Relaxed structures: Im-3m Na(100) on Fm-3m SrTe(100)

5 cells of Na(100) on 4 of SrTe(100), with [012] along [011]; the film is strained by +1.0% and +1.0% in the plane and −0.8% along its normal. The learned potential PET-MAD placed the film on the substrate, for up to three pairs of terminations. DFT then relaxed up to 6 Å on each side of the interface, with the rest of the substrate held and the rest of the film rigid, and the same atoms of each slab alone.

The interface (Na30Sr24Te24), relaxed in r2SCAN+rVV10:
78
Lattice="9.446 0 0 0 9.446 0 0 0 43.2" pbc="T T F"
Te 0.004 0.004 6.623
Te 4.727 0.004 6.623
Te 0.004 4.727 6.623
Te 4.727 4.727 6.623
Sr 2.368 2.364 6.749
Sr 7.091 2.364 6.749
Sr 2.368 7.087 6.749
Sr 7.091 7.087 6.749
Sr 0.007 0.005 9.964
Sr 4.73 0.005 9.964
Te 2.365 2.365 10.007
Te 7.088 2.365 10.007
Sr 0.007 4.728 9.964
Sr 4.73 4.728 9.964
Te 2.365 7.089 10.007
Te 7.088 7.089 10.007
Te 0 0 13.314
Te 4.723 0 13.314
Sr 2.361 2.361 13.314
Sr 7.085 2.361 13.314
Te 0 4.723 13.314
Te 4.723 4.723 13.314
Sr 2.361 7.085 13.314
Sr 7.085 7.085 13.314
Sr 0 0 16.654
Sr 4.723 0 16.654
Te 2.361 2.361 16.654
Te 7.085 2.361 16.654
Sr 0 4.723 16.654
Sr 4.723 4.723 16.654
Te 2.361 7.085 16.654
Te 7.085 7.085 16.654
Sr 2.362 2.357 19.933
Sr 7.085 2.355 19.998
Te 4.727 4.72 19.972
Te 9.443 4.72 19.971
Sr 2.363 7.078 19.999
Sr 7.085 7.081 20.008
Te 0.001 9.438 19.971
Te 4.725 9.44 19.97
Sr 4.734 0.028 23.232
Te 2.361 2.356 23.207
Sr 4.694 4.729 23.234
Sr 9.427 4.681 23.231
Sr 0.043 9.421 23.231
Te 7.087 2.348 23.424
Te 2.364 7.071 23.427
Te 7.084 7.085 23.401
Na 2.391 2.304 26.259
Na 7.573 0.445 26.415
Na 6.565 3.967 26.423
Na 4.149 7.53 26.41
Na 0.657 6.477 26.455
Na 4.968 1.22 28.474
Na 9.22 3.29 28.458
Na 3.44 4.873 28.467
Na 7.1 6.949 28.457
Na 1.339 9.137 28.459
Na 7.965 0.424 30.45
Na 6.236 4.079 30.471
Na 0.557 6.115 30.453
Na 4.205 7.853 30.457
Na 2.379 2.272 30.654
Na 5.213 1.315 32.55
Na 8.992 3.204 32.55
Na 3.324 5.094 32.55
Na 7.103 6.983 32.55
Na 1.435 8.872 32.55
Na 8.035 0.356 34.614
Na 2.368 2.245 34.614
Na 6.146 4.134 34.614
Na 0.478 6.024 34.614
Na 4.257 7.913 34.614
Na 5.202 1.304 36.685
Na 8.98 3.194 36.685
Na 3.312 5.083 36.685
Na 7.091 6.972 36.685
Na 1.423 8.861 36.685

The strained slab of Im-3m Na(100) alone (Na30), relaxed in r2SCAN+rVV10:
30
Lattice="9.446 0 0 0 9.446 0 0 0 24" pbc="T T F"
Na 8.049 0.368 6.824
Na 2.382 2.257 6.824
Na 6.16 4.147 6.824
Na 0.492 6.036 6.824
Na 4.271 7.925 6.824
Na 5.214 1.316 8.948
Na 8.992 3.205 8.948
Na 3.325 5.095 8.948
Na 7.103 6.984 8.948
Na 1.436 8.873 8.948
Na 8.049 0.37 10.983
Na 2.381 2.259 10.983
Na 6.16 4.148 10.983
Na 0.492 6.037 10.983
Na 4.27 7.927 10.983
Na 5.216 1.315 13.041
Na 8.995 3.204 13.041
Na 3.327 5.093 13.041
Na 7.106 6.983 13.041
Na 1.438 8.872 13.041
Na 8.038 0.356 15.105
Na 2.371 2.245 15.105
Na 6.149 4.134 15.105
Na 0.481 6.023 15.105
Na 4.26 7.912 15.105
Na 5.205 1.304 17.176
Na 8.983 3.193 17.176
Na 3.315 5.083 17.176
Na 7.094 6.972 17.176
Na 1.426 8.861 17.176
